Relaxed structures from a DFT study of these cases, among others:
- the (101) surface of Al3Ta (I4/mmm)
- the (213) surface of Al3Ta (I4/mmm)
- the (103) surface of Al3Ta (I4/mmm)
- the (211) surface of Al3Ta (I4/mmm)
- the (100) surface of Al3Ta (I4/mmm)
- the (112) surface of Al3Ta (I4/mmm)
- the (110) surface of Al3Ta (I4/mmm)
- the (001) surface of Al3Ta (I4/mmm)

They can include metastable forms and reference structures, such as a clean host or a free molecule. Learned potentials proposed many of the starting structures, and made any amorphous part.

A slab (10 Al and 4 Ta atoms), relaxed in rev-vdW-DF2 with the first 2 atoms held:
14
Lattice="3.8461 0 0 0 3.8461 0 0 0 26" pbc="T T F"
Al 1.923 0 12.412
Al 0 1.923 12.412
Al 3.845 0 5.645
Ta 1.922 1.923 6.033
Al 1.922 0 8.074
Al 3.845 1.923 8.074
Al 1.923 1.923 10.216
Ta 3.846 0 10.272
Al 0 0 14.609
Ta 1.923 1.923 14.553
Al 0.001 1.922 16.75
Al 1.924 3.845 16.75
Ta 0.001 3.845 18.791
Al 1.924 1.922 19.179

A slab (11 Al and 3 Ta atoms), relaxed in rev-vdW-DF2 with the first 2 atoms held:
14
Lattice="3.8461 0 0 0 3.8461 0 0 0 26" pbc="T T F"
Ta 0 0 12.412
Al 1.923 1.923 12.412
Al 1.926 0.002 5.999
Al 0.002 1.925 5.999
Al 0.003 0.002 8.11
Ta 1.926 1.925 8.116
Al 1.924 0.001 10.275
Al 0.002 1.924 10.275
Al 1.922 0 14.55
Al 3.844 1.923 14.55
Ta 1.919 1.923 16.708
Al 3.843 3.846 16.716
Al 1.92 0 18.826
Al 3.843 1.923 18.826

A slab (13 Al and 4 Ta atoms), relaxed in rev-vdW-DF2 with the first 3 atoms held:
17
Lattice="3.8461 0 0 -1.923 4.6875 0 0 0 28" pbc="T T F"
Al 0 0.234 12.138
Al 1.923 2.183 13.015
Al 0 4.132 13.892
Al 0 0.847 6.052
Al 1.923 2.668 6.864
Ta 0 4.555 7.75
Al 0 1.822 8.627
Al 1.923 3.785 9.511
Al 1.923 1.027 10.377
Ta 0 2.972 11.265
Ta 0 1.394 14.765
Al 1.923 3.339 15.654
Al 1.923 0.582 16.519
Al 0 2.545 17.403
Ta 1.923 4.5 18.28
Al 1.923 1.699 19.166
Al 0 3.52 19.979

A slab (11 Al and 4 Ta atoms), relaxed in rev-vdW-DF2 with the first 3 atoms held:
15
Lattice="3.8461 0 0 -1.923 4.6875 0 0 0 26" pbc="T T F"
Al 0 0.234 11.261
Al 1.923 2.183 12.138
Al 0 4.132 13.015
Al 1.923 2.594 6.032
Ta 0 4.469 6.927
Al 0 1.731 7.671
Al 1.923 3.691 8.606
Al 1.923 1 9.49
Ta 0 2.965 10.393
Ta 0 1.402 13.883
Al 1.923 3.367 14.786
Al 1.923 0.676 15.67
Al 0 2.635 16.605
Ta 1.923 4.584 17.349
Al 1.923 1.77 18.246

A slab (12 Al and 5 Ta atoms), relaxed in rev-vdW-DF2 with the first 3 atoms held:
17
Lattice="3.8461 0 0 -1.923 4.6875 0 0 0 28" pbc="T T F"
Al 1.923 1.023 12.138
Ta 0 2.972 13.015
Al 0 0.234 13.892
Ta 1.923 1.423 6.168
Al 0 3.373 6.75
Al 0 0.518 7.686
Al 1.923 2.576 8.607
Ta 0 4.534 9.519
Al 0 1.799 10.37
Al 1.923 3.737 11.252
Al 1.923 2.207 14.778
Al 0 4.144 15.659
Ta 0 1.409 16.511
Al 1.923 3.367 17.423
Al 1.923 0.738 18.343
Al 0 2.57 19.279
Ta 1.923 4.519 19.862

A slab (12 Al and 3 Ta atoms), relaxed in rev-vdW-DF2 with the first 3 atoms held:
15
Lattice="3.8461 0 0 -1.923 4.6875 0 0 0 26" pbc="T T F"
Al 1.923 1.023 11.261
Ta 0 2.972 12.138
Al 0 0.234 13.015
Al -0.001 3.326 6.046
Al -0.001 0.644 6.657
Al 1.922 2.561 7.766
Ta -0.001 4.538 8.629
Al -0.001 1.79 9.481
Al 1.923 3.743 10.363
Al 1.923 2.2 13.913
Al 0 4.154 14.795
Ta 0 1.406 15.648
Al 1.923 3.383 16.51
Al 1.924 0.612 17.619
Al 0 2.618 18.229

A slab (16 Al and 6 Ta atoms), relaxed in rev-vdW-DF2 with the first 6 atoms held:
22
Lattice="5.0667 0 0 -2.9195 4.5892 0 0 0 27" pbc="T T F"
Al 0 0 11.439
Ta -1.46 2.295 11.439
Al 2.533 0 12.799
Al 1.074 2.295 12.799
Ta 0 0 14.159
Al -1.46 2.295 14.159
Al 0.002 0 5.87
Ta 3.607 2.293 6.135
Al 1.073 2.294 7.246
Al -0.386 4.588 7.246
Al 3.604 2.292 8.738
Ta 0 0 8.767
Al 1.073 2.294 10.044
Al -0.386 4.588 10.044
Al 2.532 0 15.554
Al 1.073 2.294 15.554
Ta -1.46 2.295 16.831
Al 2.142 4.586 16.86
Al 1.073 2.294 18.352
Al -0.386 4.588 18.352
Ta -2.919 4.589 19.464
Al 3.603 2.291 19.728

A slab (17 Al and 5 Ta atoms), relaxed in rev-vdW-DF2 with the first 6 atoms held:
22
Lattice="5.0667 0 0 -2.9195 4.5892 0 0 0 27" pbc="T T F"
Al 2.533 0 11.439
Al 1.074 2.295 11.439
Al 0 0 12.799
Ta -1.46 2.295 12.799
Al 2.533 0 14.159
Al 1.074 2.295 14.159
Al 2.531 0 6.101
Al 1.072 2.295 6.101
Al 5.064 0.001 7.149
Ta 3.605 2.295 7.361
Al 2.533 0.001 8.74
Al 1.073 2.295 8.74
Ta 0 0 10.074
Al -1.459 2.295 10.073
Ta 0.001 0 15.524
Al -1.458 2.295 15.525
Al 2.533 0.001 16.858
Al 1.074 2.295 16.858
Ta -1.459 2.296 18.237
Al 0 0.001 18.449
Al 2.534 0 19.497
Al 1.075 2.296 19.497

A slab (21 Al and 7 Ta atoms), relaxed in rev-vdW-DF2 with the first 4 atoms held:
28
Lattice="5.0667 0 0 0 5.4391 0 0 0 27" pbc="T T F"
Al 1.63 0 12.884
Al 4.163 1.36 12.884
Ta 1.63 2.72 12.884
Al 4.163 4.079 12.884
Al 2.355 2.719 5.71
Al 4.861 1.311 5.952
Al 4.861 4.128 5.952
Ta 2.378 0 6.096
Al 3.854 0 8.29
Al 1.285 1.367 8.259
Ta 3.809 2.719 8.27
Al 1.285 4.072 8.259
Ta 0.183 0 10.606
Al 2.717 1.358 10.577
Al 0.194 2.719 10.562
Al 2.717 4.081 10.577
Ta 3.076 0 15.162
Al 0.543 1.358 15.19
Al 3.063 2.72 15.207
Al 0.543 4.081 15.19
Al 1.974 1.366 17.509
Ta 4.517 2.719 17.497
Al 1.974 4.072 17.509
Al 4.472 5.438 17.478
Ta 0.881 5.438 19.672
Al 3.465 1.31 19.816
Al 3.465 4.127 19.816
Al 0.904 2.718 20.058

A slab (19 Al and 6 Ta atoms), relaxed in rev-vdW-DF2 with the first 5 atoms held:
25
Lattice="3.8461 0 0 -1.923 7.1803 0 0 0 27" pbc="T T F"
Ta 1.923 0.82 11.725
Al 1.923 3.638 12.297
Al 1.923 6.455 12.869
Al 0 2.093 13.442
Ta 0 4.91 14.014
Al 1.923 1.597 6.102
Al 1.923 4.325 6.389
Ta 1.923 7.003 7.179
Al 0 2.63 7.73
Al 0 5.369 8.088
Al 1.923 1.05 8.881
Ta 1.923 3.898 9.428
Al 1.923 6.703 9.969
Al 0 2.352 10.565
Al 0 5.189 11.127
Al 1.923 0.541 14.612
Al 1.923 3.379 15.174
Al 1.923 6.208 15.77
Ta 0 1.832 16.311
Al 0 4.681 16.858
Al 1.923 0.362 17.651
Al 1.923 3.101 18.009
Ta 1.923 5.908 18.56
Al 0 1.406 19.349
Al 0 4.133 19.637

A slab (17 Al and 6 Ta atoms), relaxed in rev-vdW-DF2 with the first 5 atoms held:
23
Lattice="3.8461 0 0 -1.923 7.1803 0 0 0 26" pbc="T T F"
Ta 1.923 0.82 11.152
Al 1.923 3.638 11.725
Al 1.923 6.455 12.297
Al 0 2.093 12.869
Ta 0 4.91 13.442
Al 1.923 4.339 5.956
Ta 1.924 6.941 6.688
Al 0.001 2.572 7.016
Al 0 5.375 7.605
Al 1.923 1.069 8.214
Ta 1.923 3.882 8.854
Al 1.923 6.708 9.423
Al 0 2.313 9.934
Al 0 5.168 10.565
Al 1.924 0.563 14.028
Al 1.924 3.418 14.66
Al 1.924 6.203 15.171
Ta 0.001 1.85 15.74
Al 0.001 4.661 16.38
Al 1.925 0.355 16.988
Al 1.924 3.159 17.578
Ta 1.925 5.97 17.906
Al 0.002 1.392 18.637

A slab (18 Al and 7 Ta atoms), relaxed in rev-vdW-DF2 with the first 5 atoms held:
25
Lattice="3.8461 0 0 -1.923 7.1803 0 0 0 27" pbc="T T F"
Al 0 2.365 11.725
Al 0 5.183 12.297
Ta 1.923 0.82 12.869
Al 1.923 3.638 13.442
Al 1.923 6.455 14.014
Ta 0 2.867 6.156
Al 0 5.592 6.537
Al 1.923 1.155 6.812
Al 1.923 4.131 7.688
Ta 1.923 6.998 8.228
Al 0 2.625 8.851
Al 0 5.428 9.382
Al 1.923 1.086 9.96
Ta 1.923 3.901 10.595
Al 1.923 6.73 11.135
Al 0 2.09 14.604
Ta 0 4.92 15.144
Al 1.923 0.555 15.779
Al 1.923 3.392 16.357
Al 1.923 6.195 16.888
Ta 0 1.822 17.512
Al 0 4.689 18.05
Al 1.923 0.484 18.927
Al 1.923 3.227 19.202
Ta 1.923 5.952 19.583

A slab (18 Al and 5 Ta atoms), relaxed in rev-vdW-DF2 with the first 5 atoms held:
23
Lattice="3.8461 0 0 -1.923 7.1803 0 0 0 26" pbc="T T F"
Al 0 2.365 11.152
Al 0 5.183 11.725
Ta 1.923 0.82 12.297
Al 1.923 3.638 12.869
Al 1.923 6.455 13.442
Al 0.001 5.962 6.131
Al 1.924 1.519 6.594
Al 1.923 4.207 7
Ta 1.924 7.008 7.747
Al 0 2.625 8.286
Al 0.001 5.426 8.82
Al 1.923 1.087 9.443
Ta 1.923 3.904 9.986
Al 1.923 6.727 10.572
Al 0 2.094 14.022
Ta 0 4.917 14.609
Al 1.923 0.554 15.151
Al 1.923 3.396 15.774
Al 1.923 6.197 16.308
Ta 0 1.814 16.847
Al 0 4.615 17.594
Al 1.923 0.122 18
Al 1.923 2.859 18.463

A slab (24 Al and 8 Ta atoms), relaxed in rev-vdW-DF2 with the first 8 atoms held:
32
Lattice="3.8461 0 0 0 8.5498 0 0 0 27" pbc="T T F"
Ta 0 0 11.769
Al 1.923 2.138 11.769
Al 0 4.275 11.769
Al 1.923 6.412 11.769
Al 1.923 0 13.692
Al 0 2.138 13.692
Ta 1.923 4.275 13.692
Al 0 6.412 13.692
Al 0 2.217 5.962
Al 0 6.333 5.962
Al 1.923 8.548 5.962
Ta 1.923 4.275 6.129
Ta 0 0 7.918
Al 1.923 2.124 7.879
Al 1.923 6.426 7.879
Al 0 4.274 7.956
Al 1.923 -0.001 9.825
Al 0 2.14 9.835
Al 0 6.41 9.835
Ta 1.923 4.275 9.873
Ta 0 0 15.588
Al 1.923 2.135 15.626
Al 0 4.275 15.636
Al 1.923 6.415 15.626
Al 1.923 0 17.505
Ta 1.923 4.276 17.544
Al 0 2.151 17.581
Al 0 6.399 17.584
Ta 0 0.001 19.332
Al 1.923 2.059 19.499
Al 0 4.269 19.499
Al 1.923 6.492 19.499

A slab (25 Al and 8 Ta atoms), relaxed in rev-vdW-DF2 with the first 7 atoms held:
33
Lattice="5.0667 0 0 -4.3793 7.4015 0 0 0 27" pbc="T T F"
Al 3.908 0.314 11.48
Ta -1.545 5.082 11.902
Al 2.448 2.448 12.323
Al -3.005 7.216 12.745
Al 0.989 4.582 13.166
Ta -0.085 1.948 13.588
Al -0.471 6.716 14.01
Al -0.1 5.067 5.962
Al -1.229 2.206 6.483
Ta -1.518 7.091 6.963
Al -2.639 4.537 7.221
Al 1.319 1.821 7.543
Al 0.99 6.658 8.001
Ta -0.117 3.907 8.514
Al 3.907 1.284 8.99
Al -1.566 6.059 9.387
Al 2.431 3.424 9.75
Ta 1.376 0.81 10.238
Al 0.993 5.584 10.602
Al -0.089 2.946 11.042
Al -1.541 4.084 14.447
Al 2.444 1.446 14.887
Ta -3.006 6.22 15.251
Al 1.005 3.607 15.74
Al -0.063 0.971 16.103
Al -0.47 5.746 16.5
Ta -1.512 3.123 16.975
Al 2.447 0.372 17.489
Al -2.947 5.21 17.947
Al 1.01 2.493 18.269
Ta 0.576 7.34 18.527
Al -0.399 4.823 19.007
Al 3.539 1.964 19.528

A slab (23 Al and 8 Ta atoms), relaxed in rev-vdW-DF2 with the first 7 atoms held:
31
Lattice="5.0667 0 0 -4.3793 7.4015 0 0 0 26" pbc="T T F"
Al 3.908 0.314 11.059
Ta -1.545 5.082 11.48
Al 2.448 2.448 11.902
Al -3.005 7.216 12.323
Al 0.989 4.582 12.745
Ta -0.085 1.948 13.166
Al -0.471 6.716 13.588
Al -1.228 2.19 6.091
Ta -1.538 7.134 6.601
Al -2.629 4.517 6.865
Al 1.305 1.849 7.083
Al 0.969 6.629 7.563
Ta -0.124 3.926 8.078
Al 3.901 1.293 8.578
Al -1.565 6.06 8.97
Al 2.432 3.427 9.343
Ta 1.37 0.816 9.806
Al 0.993 5.586 10.177
Al -0.094 2.948 10.619
Al -1.536 4.082 14.027
Al 2.444 1.444 14.47
Ta -3 6.214 14.84
Al 1.005 3.603 15.303
Al -0.065 0.97 15.677
Al -0.464 5.737 16.069
Ta -1.506 3.104 16.569
Al 2.468 0.401 17.084
Al -2.935 5.18 17.563
Al 0.999 2.513 17.781
Ta 0.595 7.298 18.046
Al -0.402 4.84 18.555

A slab (24 Al and 9 Ta atoms), relaxed in rev-vdW-DF2 with the first 7 atoms held:
33
Lattice="5.0667 0 0 -4.3793 7.4015 0 0 0 27" pbc="T T F"
Al 0.989 5.581 11.48
Al -0.085 2.948 11.902
Al 3.908 0.314 12.323
Ta -1.545 5.082 12.745
Al 2.448 2.448 13.166
Al -3.005 7.216 13.588
Al 0.989 4.582 14.01
Ta 1.329 2.707 6.192
Al 0.276 0.174 6.46
Al -0.159 4.943 6.655
Al -1.187 2.314 7.177
Ta -1.579 7.08 7.73
Al -2.645 4.481 7.966
Al 1.359 1.795 8.595
Al 0.967 6.544 8.941
Ta -0.095 3.947 9.389
Al 3.906 1.31 9.774
Al -1.565 6.06 10.202
Al 2.446 3.458 10.602
Ta 1.375 0.803 11.08
Ta -0.085 1.958 14.41
Al -0.469 6.705 14.888
Al -1.522 4.104 15.288
Al 2.452 1.451 15.715
Ta -2.995 6.216 16.101
Al 1.01 3.62 16.549
Al -0.064 0.97 16.895
Al -0.445 5.683 17.523
Ta -1.511 3.083 17.76
Al 2.477 0.448 18.313
Al -2.932 5.221 18.835
Al 1.014 2.589 19.031
Ta 5.028 0.056 19.298

A slab (24 Al and 7 Ta atoms), relaxed in rev-vdW-DF2 with the first 7 atoms held:
31
Lattice="5.0667 0 0 -4.3793 7.4015 0 0 0 26" pbc="T T F"
Al 0.989 5.581 11.059
Al -0.085 2.948 11.48
Al 3.908 0.314 11.902
Ta -1.545 5.082 12.323
Al 2.448 2.448 12.745
Al -3.005 7.216 13.166
Al 0.989 4.582 13.588
Al 0.326 0.033 6.111
Al -0.16 4.993 6.396
Al -1.176 2.239 6.876
Ta -1.57 7.101 7.337
Al -2.657 4.521 7.598
Al 1.386 1.892 7.946
Al 0.968 6.582 8.587
Ta -0.098 3.935 8.935
Al 3.911 1.32 9.392
Al -1.567 6.07 9.801
Al 2.434 3.442 10.174
Ta 1.377 0.815 10.645
Ta -0.087 1.946 14.002
Al -0.456 6.721 14.473
Al -1.523 4.093 14.845
Al 2.445 1.441 15.255
Ta -2.991 6.229 15.712
Al 1.01 3.581 16.059
Al -0.096 0.87 16.7
Al -0.432 5.642 17.048
Ta -1.519 3.062 17.309
Al 2.466 0.522 17.77
Al -2.929 5.171 18.251
Al 0.964 2.729 18.536

A slab (28 Al and 9 Ta atoms), relaxed in rev-vdW-DF2 with the first 7 atoms held:
37
Lattice="5.0667 0 0 -3.6069 8.4752 0 0 0 27" pbc="T T F"
Al 0.556 3.395 11.522
Al 3.089 2.086 11.89
Al 0.556 0.777 12.258
Ta -0.518 7.943 12.627
Al 2.016 6.634 12.995
Al -0.517 5.325 13.363
Al 2.016 4.016 13.731
Al 0.109 6.044 6.076
Al 2.719 4.793 6.397
Ta 0.234 3.495 6.866
Al 2.727 2.212 7.003
Al 0.232 0.806 7.174
Al -0.928 7.962 7.817
Ta 1.645 6.712 8.236
Al -0.877 5.383 8.608
Al 1.689 4.081 8.973
Al -0.869 2.756 9.287
Ta 1.664 1.448 9.648
Al 4.183 0.159 10.002
Al -1.965 7.33 10.412
Al 0.564 6.031 10.794
Ta -1.97 4.711 11.182
Ta -0.524 2.7 14.071
Al 2.008 1.38 14.459
Al 4.537 0.081 14.841
Al -1.611 7.252 15.25
Ta 0.908 5.962 15.605
Al -1.626 4.654 15.966
Al 0.884 3.328 16.281
Al 3.45 2.028 16.645
Ta 0.928 0.697 17.017
Al -0.106 7.925 17.436
Al -2.725 6.603 18.079
Al -0.154 5.2 18.249
Ta 2.339 3.916 18.389
Al -0.147 2.62 18.855
Al 2.464 1.369 19.176

A slab (26 Al and 9 Ta atoms), relaxed in rev-vdW-DF2 with the first 7 atoms held:
35
Lattice="5.0667 0 0 -3.6069 8.4752 0 0 0 26" pbc="T T F"
Al 0.556 3.395 11.154
Al 3.089 2.086 11.522
Al 0.556 0.777 11.89
Ta -0.518 7.943 12.258
Al 2.016 6.634 12.627
Al -0.517 5.325 12.995
Al 2.016 4.016 13.363
Al 2.729 4.816 6.053
Ta 0.229 3.497 6.477
Al 2.705 2.214 6.699
Al 0.179 0.778 6.846
Al -0.894 7.942 7.421
Ta 1.682 6.68 7.874
Al -0.846 5.391 8.176
Al 1.702 4.079 8.588
Al -0.868 2.76 8.921
Ta 1.652 1.457 9.296
Al 4.185 0.16 9.643
Al -1.931 7.328 10.025
Al 0.572 6.024 10.415
Ta -1.966 4.714 10.803
Ta -0.529 2.697 13.714
Al 2 1.387 14.102
Al 4.502 0.083 14.493
Al -1.614 7.251 14.874
Ta 0.919 5.954 15.221
Al -1.626 4.651 15.597
Al 0.874 3.332 15.928
Al 3.418 2.02 16.343
Ta 0.89 0.731 16.643
Al -0.141 7.944 17.095
Al -2.676 6.634 17.672
Al -0.133 5.197 17.818
Ta 2.343 3.915 18.041
Al -0.156 2.596 18.463

A slab (27 Al and 10 Ta atoms), relaxed in rev-vdW-DF2 with the first 7 atoms held:
37
Lattice="5.0667 0 0 -3.6069 8.4752 0 0 0 27" pbc="T T F"
Al 0.556 6.013 11.522
Ta -1.977 4.704 11.89
Al 0.556 3.395 12.258
Al 3.089 2.086 12.627
Al 0.556 0.777 12.995
Ta -0.518 7.943 13.363
Al 2.016 6.634 13.731
Ta 3.808 0.128 6.166
Al -2.343 7.52 6.273
Al 0.2 5.975 6.504
Al 2.716 4.704 7.085
Ta 0.215 3.46 7.547
Al 2.725 2.119 7.774
Al 0.287 0.849 8.145
Al -0.873 7.979 8.561
Ta 1.661 6.699 8.913
Al -0.875 5.383 9.281
Al 1.67 4.083 9.668
Al -0.89 2.773 10.028
Ta 1.644 1.465 10.427
Al 4.176 0.16 10.77
Al -1.958 7.312 11.128
Al -0.537 5.335 14.125
Al 2.003 4.012 14.483
Ta -0.532 2.707 14.827
Al 2.002 1.399 15.225
Al 4.509 0.089 15.585
Al -1.62 7.265 15.972
Ta 0.911 5.948 16.34
Al -1.622 4.669 16.692
Al 0.825 3.323 17.109
Al 3.454 2.053 17.48
Ta 0.897 0.712 17.707
Al -0.144 7.943 18.168
Al -2.695 6.673 18.75
Al -0.152 5.128 18.98
Ta 2.371 4.044 19.087

A slab (27 Al and 8 Ta atoms), relaxed in rev-vdW-DF2 with the first 7 atoms held:
35
Lattice="5.0667 0 0 -3.6069 8.4752 0 0 0 26" pbc="T T F"
Al 0.556 6.013 11.154
Ta -1.977 4.704 11.522
Al 0.556 3.395 11.89
Al 3.089 2.086 12.258
Al 0.556 0.777 12.627
Ta -0.518 7.943 12.995
Al 2.016 6.634 13.363
Al -2.237 7.384 6.071
Al 0.102 6.055 6.287
Al 2.687 4.674 6.709
Ta 0.207 3.481 7.221
Al 2.699 2.11 7.35
Al 0.179 0.816 7.581
Al -0.843 7.994 8.253
Ta 1.659 6.7 8.555
Al -0.882 5.373 8.924
Al 1.685 4.073 9.314
Al -0.89 2.756 9.653
Ta 1.641 1.452 10.025
Al 4.196 0.165 10.409
Al -1.955 7.32 10.76
Al -0.54 5.327 13.757
Al 1.983 4.006 14.108
Ta -0.529 2.719 14.493
Al 2.002 1.416 14.864
Al 4.494 0.098 15.203
Al -1.612 7.274 15.593
Ta 0.914 5.947 15.962
Al -1.652 4.653 16.264
Al 0.933 3.356 16.936
Al 3.48 2.061 17.167
Ta 0.905 0.691 17.296
Al -0.115 7.973 17.808
Al -2.597 6.591 18.23
Al -0.258 5.263 18.445

A slab (30 Al and 10 Ta atoms), relaxed in rev-vdW-DF2 with the first 8 atoms held:
40
Lattice="3.8461 0 0 0 11.5008 0 0 0 26" pbc="T T F"
Al 1.923 2.348 11.718
Al 1.923 5.223 11.718
Ta 1.923 8.098 11.718
Al 1.923 10.973 11.718
Ta 0 1.062 13.148
Al 0 3.937 13.148
Al 0 6.812 13.148
Al 0 9.687 13.148
Al 1.923 10.445 5.798
Al 1.923 4.587 5.95
Al 1.923 7.644 6.01
Ta 1.923 1.713 6.104
Al 0 0.305 7.244
Al 0 3.3 7.332
Al 0 9.037 7.432
Ta 0 6.174 7.456
Al 1.923 2.027 8.825
Al 1.923 4.86 8.813
Ta 1.923 10.649 8.844
Al 1.923 7.761 8.863
Al 0 0.756 10.258
Ta 0 3.621 10.3
Al 0 6.488 10.274
Al 0 9.362 10.27
Al 1.923 2.672 14.592
Ta 1.923 5.539 14.566
Al 1.923 8.404 14.608
Al 1.923 11.298 14.597
Al 0 1.399 16.004
Al 0 7.133 16.042
Ta 0 10.011 16.022
Al 0 4.3 16.054
Al 1.923 0.123 17.434
Ta 1.923 2.986 17.411
Al 1.923 5.86 17.534
Al 1.923 8.855 17.623
Ta 0 7.447 18.763
Al 0 1.515 18.856
Al 0 4.573 18.917
Al 0 10.216 19.069
